Relaxed structures: I4/mmm In(101) on C2/m Pt3Si(11-1)

3 cells of In(101) on 1 of Pt3Si(11-1), with [13-1] along [1-10]; the film is strained by −2.3% and −4.4% in the plane and +5.3% along its normal. The learned potential PET-MAD placed the film on the substrate, for up to three pairs of terminations. DFT then relaxed up to 6 Å on each side of the interface, with the rest of the substrate held and the rest of the film rigid, and the same atoms of each slab alone.

The interface (15 In, 18 Pt and 6 Si atoms), relaxed in r2SCAN+rVV10:
39
Lattice="5.4894 0 0 2.6844 4.8663 0 0 0 38.4" pbc="T T F"
Pt 2.304 0.436 6.633
Si 6.675 2.482 6.899
Pt 7.788 4.627 6.853
Pt 4.258 2.485 7.09
Si 3.747 4.311 8.701
Pt 6.086 3.842 8.866
Pt 2.306 1.595 9.036
Pt 5.016 1.266 9.539
Pt 2.727 3.638 10.781
Pt 5.386 3.337 11.398
Si 3.914 0.581 11.475
Pt 1.542 1.043 11.59
Pt 3.599 2.229 13.219
Si 6.715 2.692 13.334
Pt 7.923 4.8 13.379
Pt 5.096 4.498 14.022
Pt 5.62 1.98 15.274
Pt 2.853 1.661 15.814
Pt 7.241 4.208 15.923
Si 4.118 3.774 16.076
Pt 0.846 0.736 17.664
Si 3.976 0.773 17.735
Pt 5.561 3.532 18.077
Pt 2.785 2.704 18.414
In 1.848 0.695 20.183
In 4.604 2.353 20.469
In 7.259 4.09 20.548
In 1.974 0.656 23.21
In 4.706 2.3 23.433
In 7.435 3.888 23.477
In 5.503 0.87 26.204
In 2.739 2.492 26.204
In 5.463 4.114 26.204
In 3.661 0.897 29.011
In 6.386 2.519 29.011
In 3.621 4.141 29.011
In 1.814 0.908 31.806
In 4.539 2.53 31.806
In 7.263 4.152 31.806

The slab of C2/m Pt3Si(11-1) alone (18 Pt and 6 Si atoms), relaxed in r2SCAN+rVV10:
24
Lattice="5.4894 0 0 2.6844 4.8663 0 0 0 25.6" pbc="T T F"
Pt 2.304 0.436 7.037
Si 6.675 2.482 7.303
Pt 7.788 4.627 7.256
Pt 4.258 2.485 7.493
Si 3.747 4.311 9.105
Pt 6.086 3.842 9.269
Pt 2.306 1.595 9.439
Pt 5.016 1.266 9.943
Pt 2.727 3.638 11.185
Pt 5.386 3.337 11.802
Si 3.914 0.581 11.879
Pt 1.542 1.043 11.994
Pt 3.599 2.229 13.622
Si 6.715 2.692 13.737
Pt 7.92 4.795 13.771
Pt 5.08 4.494 14.422
Pt 5.625 1.981 15.664
Pt 2.841 1.642 16.185
Pt 7.237 4.256 16.32
Si 4.085 3.804 16.494
Pt 0.884 0.766 18.107
Si 3.963 0.768 18.299
Pt 5.54 3.502 18.346
Pt 2.874 2.835 18.571

The strained slab of I4/mmm In(101) alone (15 In atoms), relaxed in r2SCAN+rVV10:
15
Lattice="5.4894 0 0 2.6844 4.8663 0 0 0 25.6" pbc="T T F"
In 3.672 0.921 7.219
In 6.39 2.544 7.2
In 3.63 4.16 7.201
In 1.813 0.903 10.008
In 4.54 2.527 10.016
In 7.264 4.144 10.012
In 5.461 0.93 12.799
In 2.696 2.553 12.799
In 5.421 4.175 12.799
In 3.619 0.957 15.605
In 6.343 2.579 15.605
In 3.579 4.202 15.605
In 1.772 0.968 18.4
In 4.496 2.59 18.4
In 7.221 4.213 18.4

The interface (15 In, 18 Pt and 6 Si atoms), relaxed in r2SCAN+rVV10:
39
Lattice="5.4894 0 0 2.6844 4.8663 0 0 0 38.4" pbc="T T F"
Pt 0.743 0.55 6.646
Si 3.998 1.022 6.78
Pt 5.319 3.171 6.969
Pt 2.534 2.888 7.119
Pt 2.672 0.453 8.645
Si 6.566 2.346 8.967
Pt 5.412 0.145 9.2
Pt 4.169 2.687 9.462
Pt 6.249 3.845 10.904
Pt 2.315 1.568 11.156
Si 3.87 4.335 11.153
Pt 5.026 1.307 11.725
Pt 2.685 3.602 13.01
Si 3.894 0.538 13.594
Pt 5.374 3.329 13.556
Pt 1.532 1.042 13.751
Pt 3.545 2.203 15.386
Si 6.688 2.69 15.498
Pt 7.969 4.832 15.624
Pt 5.247 4.58 16.128
Pt 5.489 2.058 17.438
Si 3.667 3.579 17.5
Pt 2.632 1.566 18.232
Pt 7.188 4.424 18.361
In 5.743 1.425 20.049
In 2.903 3.063 20.52
In 5.518 4.633 20.496
In 5.699 1.47 23.084
In 5.666 4.716 23.43
In 2.918 3.076 23.451
In 3.706 1.546 26.146
In 6.43 3.168 26.146
In 3.665 4.79 26.146
In 1.863 1.573 28.953
In 4.588 3.195 28.953
In 7.313 4.817 28.953
In 5.506 1.584 31.748
In 2.741 3.206 31.748
In 5.466 4.828 31.748

The slab of C2/m Pt3Si(11-1) alone (18 Pt and 6 Si atoms), relaxed in r2SCAN+rVV10:
24
Lattice="5.4894 0 0 2.6844 4.8663 0 0 0 25.6" pbc="T T F"
Pt 0.743 0.55 7.121
Si 3.998 1.022 7.254
Pt 5.319 3.171 7.444
Pt 2.534 2.888 7.594
Pt 2.672 0.453 9.12
Si 6.566 2.346 9.441
Pt 5.412 0.145 9.675
Pt 4.169 2.687 9.936
Pt 6.249 3.845 11.379
Pt 2.315 1.568 11.63
Si 3.87 4.335 11.628
Pt 5.026 1.307 12.199
Pt 2.685 3.602 13.485
Pt 5.368 3.371 13.905
Si 3.912 0.565 14.163
Pt 1.541 1.14 14.213
Pt 3.506 2.279 15.848
Pt 5.358 0.1 16.059
Pt 5.371 4.225 16.41
Si 6.646 2.19 16.464
Pt 5.117 1.891 18.311
Pt 2.398 1.272 18.352
Si 4.045 3.995 18.483
Pt 7.227 3.955 18.459
